Relaxed structures from a DFT study of an interstitial N2 molecule in amorphous In-Zn oxide (In:Zn = 1:5)

They can include metastable forms and reference structures, such as a clean host or a free molecule. Learned potentials proposed many of the starting structures, and made any amorphous part.

A periodic cell (In12N2O78Zn60), relaxed in r2SCAN:
152
Lattice="12.2385 0 0 0 12.2385 0 0 0 12.2385" pbc="T T T"
Zn 6.18 6.455 0.032
O 9.357 10.068 0.034
O 11.348 3.075 0.096
O 2.1 1.678 0.209
Zn 10.233 4.83 0.295
Zn 0.809 6.646 0.374
O 12.024 8.687 0.351
Zn 6.36 0.213 0.623
Zn 1.168 0.04 0.67
Zn 4.153 2.034 0.672
Zn 0.926 3.164 0.651
O 1.895 4.902 0.667
O 6.473 2.111 0.842
In 10.123 1.535 0.886
O 11.449 12.073 1.067
O 4.515 0.204 1.434
O 8.975 3.711 1.369
O 11.435 5.957 1.512
Zn 3.733 10.643 1.543
Zn 1.053 9.315 1.711
O 6.857 10.744 1.687
Zn 10.907 7.874 1.831
In 4.028 7.202 1.947
O 1.921 7.535 1.877
Zn 8.742 10.139 1.866
O 6.042 6.248 2.042
O 8.981 8.126 1.975
O 1.911 11.004 2.153
O 4.266 3.11 2.375
Zn 2.675 4.217 2.427
Zn 7.398 2.106 2.53
Zn 5.596 4.447 2.638
O 9.105 1.211 2.731
O 0.971 3.281 2.664
O 4.395 9.085 2.768
Zn 11.839 4.639 2.899
Zn 7.576 7.164 2.888
Zn 11.204 11.265 2.851
Zn 8.886 4.524 3.02
O 11.734 9.343 2.972
Zn 4.454 1.141 3.17
O 3.518 5.723 3.498
Zn 1.642 6.691 3.616
In 6.067 10.363 3.589
O 9.359 10.7 3.638
O 6.357 0.896 3.789
O 7.06 3.767 3.759
Zn 0.978 1.795 3.875
O 11.688 0.593 3.995
Zn 10.296 2.029 4.141
O 10.425 3.908 4.083
O 8.686 6.091 4.144
O 7.073 8.582 4.145
Zn 2.181 11.455 4.14
O 2.816 1.026 4.161
Zn 8.284 0.021 4.343
O 0.247 5.708 4.484
O 4.311 10.953 4.637
Zn 0.182 8.991 4.718
Zn 3.584 9.136 4.664
O 1.947 8.139 4.906
Zn 10.562 5.976 5.042
In 9.1 9.128 5.045
Zn 6.252 2.298 5.078
Zn 4.359 5.089 5.27
O 0.754 10.77 5.317
O 10.861 7.952 5.458
O 7.108 11.075 5.463
O 9.504 0.956 5.624
O 4.655 3.202 5.631
In 7.766 4.827 5.641
O 1.133 2.531 5.663
Zn 3.03 2.238 5.753
Zn 0.936 4.453 5.785
Zn 6.25 7.855 5.794
In 11.224 11.963 5.948
O 6.027 5.918 6.124
Zn 5.287 11.647 6.206
O 4.335 8.215 6.281
O 2.753 5.133 6.401
O 7.471 2.928 6.518
Zn 2.527 7.077 6.454
O 9.503 5.446 6.691
O 7.913 8.429 6.702
O 9.928 10.43 6.695
Zn 11.788 7.946 7.184
O 5.213 0.99 7.322
Zn 8.75 1.55 7.292
Zn 1.281 10.813 7.253
O 3.157 10.97 7.254
O 0.045 4.106 7.476
In 7.882 10.546 7.466
O 0.153 0.232 7.617
Zn 0.58 2.18 7.667
Zn 5.886 2.806 7.685
Zn 8.979 7.101 7.68
O 1.13 7.036 7.801
Zn 10.355 4.223 7.912
Zn 3.386 0.462 7.981
O 2.631 2.209 7.999
Zn 3.27 4.066 7.993
O 5.84 10.701 8.029
In 4.272 9.359 8.075
Zn 5.914 6.156 8.205
O 0.218 9.565 8.204
O 9.906 2.462 8.549
O 5.122 4.404 8.523
O 8.071 0.147 8.592
N 3.574 6.502 8.592
O 10.495 7.75 8.658
Zn 10.504 9.773 8.681
In 0.702 5.364 9.049
O 7.678 6.44 8.962
O 5.409 7.951 9.219
In 5.928 0.206 9.338
O 8.461 9.665 9.334
Zn 1.151 8.442 9.481
O 6.552 2.214 9.575
N 3.189 6.56 9.623
Zn 12.222 0.033 9.69
O 11.02 4.949 9.704
Zn 7.237 8.268 9.748
O 2.924 9.212 9.707
O 0.383 1.935 9.801
O 2.297 4.282 9.796
Zn 8.485 2.064 9.906
O 3.758 0.317 9.955
O 10.78 11.09 10.1
In 2.444 2.117 10.335
Zn 11.026 3.034 10.324
Zn 5.579 3.706 10.334
Zn 8.362 5.349 10.338
Zn 10.889 6.875 10.349
O 0.621 6.927 10.617
In 8.74 11.333 10.654
Zn 2.946 10.926 10.769
O 9.048 3.676 10.905
Zn 4.171 8.223 10.919
O 6.611 11.499 11.142
O 1.102 11.332 11.167
O 4.066 3.172 11.36
O 6.669 4.885 11.393
O 8.962 0.979 11.517
Zn 3.204 4.962 11.508
O 9.481 6.486 11.587
O 6.909 8.185 11.746
Zn 11.427 10.403 11.873
O 4.173 9.856 12.047
O 4.177 6.666 12.115
Zn 7.624 3.361 12.225
Zn 8.848 8.172 12.217
Zn 6.132 9.892 12.213

A periodic cell (In12N2O78Zn60), relaxed in HSE06:
152
Lattice="12.2385 0 0 0 12.2385 0 0 0 12.2385" pbc="T T T"
Zn 6.165 6.45 0.036
O 9.332 10.074 0.034
O 11.34 3.06 0.099
O 2.089 1.681 0.193
Zn 10.231 4.83 0.296
O 12.011 8.692 0.344
Zn 0.808 6.639 0.382
Zn 6.343 0.215 0.624
Zn 1.169 0.031 0.65
Zn 4.129 2.033 0.667
Zn 0.916 3.16 0.66
O 1.894 4.894 0.673
O 6.493 2.107 0.843
In 10.127 1.52 0.862
O 11.449 12.072 1.065
O 4.509 0.21 1.437
O 8.967 3.735 1.367
O 11.437 5.952 1.516
Zn 3.743 10.638 1.551
Zn 1.044 9.304 1.707
O 6.838 10.738 1.707
Zn 10.901 7.873 1.819
In 4.022 7.191 1.95
O 1.924 7.532 1.879
Zn 8.721 10.122 1.874
O 6.038 6.248 2.043
O 8.972 8.117 1.961
O 1.915 10.994 2.14
O 4.273 3.11 2.362
Zn 2.682 4.212 2.429
Zn 7.414 2.1 2.529
Zn 5.613 4.438 2.622
O 9.128 1.216 2.701
O 0.977 3.281 2.668
O 4.399 9.061 2.771
Zn 11.845 4.637 2.912
Zn 7.58 7.161 2.9
Zn 11.202 11.274 2.853
Zn 8.899 4.503 3.036
O 11.729 9.346 2.963
Zn 4.466 1.144 3.169
O 3.516 5.724 3.496
Zn 1.648 6.696 3.624
In 6.063 10.332 3.597
O 9.354 10.695 3.64
O 6.375 0.91 3.801
O 7.067 3.772 3.759
Zn 0.987 1.806 3.89
O 11.699 0.592 4.007
Zn 10.295 2.015 4.13
O 10.433 3.896 4.085
O 8.686 6.081 4.147
Zn 2.169 11.46 4.12
O 2.825 1.021 4.165
O 7.085 8.58 4.154
Zn 8.276 0.014 4.347
O 0.242 5.717 4.49
O 4.317 10.938 4.625
Zn 0.171 9.001 4.708
Zn 3.594 9.119 4.67
O 1.939 8.147 4.907
Zn 10.556 5.997 5.043
Zn 6.259 2.328 5.072
In 9.098 9.152 5.066
Zn 4.361 5.092 5.286
O 0.743 10.777 5.308
O 10.852 7.974 5.468
O 7.102 11.056 5.462
O 9.502 0.949 5.617
O 4.652 3.206 5.623
In 7.773 4.836 5.641
O 1.145 2.547 5.667
Zn 3.037 2.227 5.758
Zn 0.94 4.464 5.797
Zn 6.26 7.858 5.806
In 11.221 11.969 5.947
O 6.044 5.92 6.121
Zn 5.287 11.637 6.202
O 4.341 8.219 6.289
O 2.758 5.146 6.41
O 7.473 2.95 6.516
Zn 2.506 7.083 6.451
O 9.5 5.45 6.69
O 7.92 8.444 6.708
O 9.918 10.451 6.695
Zn 11.781 7.949 7.202
Zn 1.277 10.814 7.236
O 5.218 0.983 7.316
Zn 8.751 1.558 7.281
O 3.155 10.962 7.265
O 0.053 4.11 7.486
In 7.873 10.552 7.472
O 0.145 0.231 7.605
Zn 0.593 2.18 7.668
Zn 5.89 2.802 7.684
Zn 8.979 7.105 7.685
O 1.121 7.027 7.81
Zn 10.366 4.227 7.91
Zn 3.41 0.449 8.001
O 2.64 2.195 7.995
Zn 3.264 4.056 7.995
O 5.834 10.701 8.038
In 4.274 9.359 8.077
Zn 5.929 6.139 8.204
O 0.222 9.566 8.202
O 9.898 2.47 8.539
O 5.115 4.402 8.519
O 8.062 0.148 8.577
N 3.539 6.533 8.606
O 10.487 7.766 8.666
Zn 10.502 9.785 8.676
O 7.683 6.442 8.964
In 0.703 5.362 9.055
O 5.397 7.942 9.207
In 5.939 0.206 9.334
O 8.444 9.678 9.331
Zn 1.158 8.446 9.48
O 6.552 2.206 9.567
N 3.192 6.529 9.64
Zn 12.221 0.025 9.686
O 11.03 4.951 9.704
Zn 7.225 8.268 9.734
O 2.937 9.203 9.705
O 0.39 1.929 9.798
O 2.286 4.276 9.791
Zn 8.487 2.066 9.901
O 3.771 0.324 9.963
O 10.771 11.088 10.104
In 2.44 2.116 10.328
Zn 11.026 3.036 10.321
Zn 5.578 3.695 10.328
Zn 10.9 6.877 10.346
Zn 8.359 5.362 10.361
O 0.632 6.923 10.617
In 8.737 11.33 10.652
Zn 2.955 10.923 10.76
O 9.046 3.676 10.898
Zn 4.193 8.237 10.93
O 6.617 11.511 11.142
O 1.111 11.331 11.152
O 4.059 3.165 11.346
O 6.66 4.884 11.39
O 8.989 0.972 11.492
Zn 3.196 4.945 11.52
O 9.491 6.497 11.583
O 6.891 8.183 11.732
Zn 11.404 10.408 11.882
O 4.183 9.869 12.049
O 4.171 6.673 12.128
Zn 7.63 3.373 12.228
Zn 8.824 8.172 12.214
Zn 6.142 9.901 12.214
